Relaxed surfaces of Ni2Si (P-3m1)

Miller indices refer to the conventional cell with roughly a = 3.9 Å, c = 2.5 Å. A slab's termination, or an adsorbate's site, needn't be the most stable one. Unless it was free, the lattice is the bulk crystal's, which may come from another functional.

A (01-11) slab (16 Ni and 8 Si atoms), relaxed in r2SCAN:
24
Lattice="3.785 0 0 -1.8925 4.1923 0 0 0 28.5668" pbc="T T F"
Si 0 0.001 6.995
Ni 1.893 1.345 7.183
Ni 0 3.009 7.299
Si 0 1.596 9.056
Ni 1.893 2.978 9.055
Ni 1.893 0.382 9.4
Ni 0 0.387 11.074
Si 0 3.225 11.192
Ni 1.893 1.994 11.385
Ni 0 1.988 13.128
Si 1.893 0.691 13.258
Ni 1.893 3.608 13.402
Ni 0 3.605 15.165
Si 1.893 2.33 15.309
Ni 0 1.032 15.439
Ni 1.893 1.027 17.181
Si 1.893 3.988 17.375
Ni 0 2.634 17.493
Ni 1.893 2.638 19.167
Ni 1.893 0.043 19.512
Si 0 1.425 19.511
Ni 0 0.012 21.268
Ni 1.893 1.675 21.384
Si 0 3.02 21.572

A (0001) slab (12 Ni and 6 Si atoms), relaxed in r2SCAN:
18
Lattice="3.785 0 0 -1.8925 3.2779 0 0 0 28.4291" pbc="T T F"
Ni 1.893 1.093 7.131
Si 0 0 7.615
Ni 0 2.185 8.346
Ni 1.893 1.093 9.671
Si 0 0 10.233
Ni 0 2.185 10.989
Ni 1.893 1.093 12.236
Si 0 0 12.887
Ni 0 2.185 13.604
Ni 1.893 1.093 14.825
Si 0 0 15.542
Ni 0 2.185 16.193
Ni 1.893 1.093 17.44
Si 0 0 18.196
Ni 0 2.185 18.759
Ni 1.893 1.093 20.083
Si 0 0 20.814
Ni 0 2.185 21.298

A (10-11) slab (32 Ni and 16 Si atoms), relaxed in r2SCAN with the first 22 atoms held:
48
Lattice="4.5997 0 0 1.485 6.8996 0 0 0 30.3281" pbc="T T F"
Ni 1.02 0.461 11.899
Ni 4.063 3.91 11.899
Ni 1.805 2.891 12.298
Ni 4.848 6.341 12.298
Si 4.455 2.011 13.121
Si 2.898 5.461 13.121
Ni 2.505 1.131 13.943
Ni 5.548 4.581 13.943
Ni 0.248 0.112 14.342
Ni 3.29 3.562 14.342
Si 1.34 2.682 15.164
Si 4.383 6.131 15.164
Ni 3.99 1.801 15.986
Ni 2.433 5.251 15.986
Ni 1.733 0.782 16.385
Ni 4.775 4.232 16.385
Si 2.825 3.352 17.208
Si 5.868 6.802 17.208
Ni 0.876 2.472 18.03
Ni 3.918 5.922 18.03
Ni 3.218 1.453 18.429
Ni 1.661 4.902 18.429
Si 0.164 0 7.477
Ni 3.926 6.162 7.815
Ni 1.1 2.279 7.857
Ni 3.404 1.648 8.139
Si 4 3.905 8.323
Ni 1.603 4.794 8.34
Si 1.667 0.734 9.384
Ni 5.572 6.797 9.822
Ni 2.545 3.1 9.892
Ni 4.863 2.384 10.179
Ni 3.332 5.501 10.203
Si 1.158 4.704 10.71
Si 3.101 1.387 11.257
Si 1.138 0.527 19.071
Si 4.565 4.108 19.618
Ni 2.391 3.312 20.125
Ni 5.459 6.429 20.149
Ni 3.178 5.713 20.436
Ni 4.751 2.016 20.506
Si 2.571 1.18 20.944
Ni 4.12 4.019 21.988
Si 1.723 4.908 22.005
Ni 0.834 0.265 22.189
Ni 1.797 2.651 22.513
Ni 4.623 6.534 22.471
Si 4.074 1.913 22.851

A (10-12) slab (20 Ni and 10 Si atoms), relaxed in r2SCAN with the first 12 atoms held:
30
Lattice="3.785 0 0 0 7.0576 0 0 0 25.2401" pbc="T T F"
Ni 0 4.221 10.632
Si 0 1.936 10.799
Ni 0 6.708 10.967
Ni 1.893 1.176 11.845
Si 1.893 5.948 12.013
Ni 1.893 3.663 12.181
Ni 0 5.189 13.059
Si 0 2.904 13.227
Ni 0 0.618 13.395
Ni 1.893 2.144 14.273
Si 1.893 6.916 14.441
Ni 1.893 4.631 14.609
Ni 1.893 1.158 7.111
Ni 1.893 5.738 7.429
Si 1.893 3.348 7.558
Si 0 6.96 7.672
Ni 0 4.514 8.226
Ni 0 2.048 8.432
Ni 1.893 0.369 9.378
Si 1.893 5.151 9.627
Ni 1.893 2.842 9.82
Ni 0 6.01 15.421
Si 0 3.701 15.614
Ni 0 1.426 15.862
Ni 1.893 6.804 16.808
Ni 1.893 4.338 17.014
Si 1.893 1.892 17.568
Si 0 5.504 17.683
Ni 0 3.113 17.811
Ni 0 0.636 18.129

A (01-12) slab (20 Ni and 10 Si atoms), relaxed in r2SCAN with the first 12 atoms held:
30
Lattice="3.785 0 0 0 7.0576 0 0 0 25.3788" pbc="T T F"
Ni 0 4.678 10.632
Si 1.893 5.948 10.869
Ni 0 0.162 11.106
Ni 1.893 1.633 11.845
Si 0 2.904 12.082
Ni 1.893 4.174 12.319
Ni 0 5.646 13.059
Si 1.893 6.916 13.296
Ni 0 1.129 13.533
Ni 1.893 2.601 14.273
Si 0 3.871 14.51
Ni 1.893 5.142 14.747
Ni 1.893 6.942 7.142
Si 0 1.13 7.247
Ni 1.893 2.33 7.656
Si 1.893 4.922 8.204
Ni 0 3.7 8.267
Ni 0 6.227 8.621
Ni 1.893 0.682 9.481
Si 0 1.953 9.692
Ni 1.893 3.272 9.917
Ni 0 6.548 15.462
Si 1.893 0.809 15.687
Ni 0 2.08 15.897
Ni 1.893 3.592 16.758
Ni 1.893 6.12 17.111
Si 0 4.898 17.175
Ni 0 0.432 17.722
Si 1.893 1.632 18.131
Ni 0 2.877 18.237
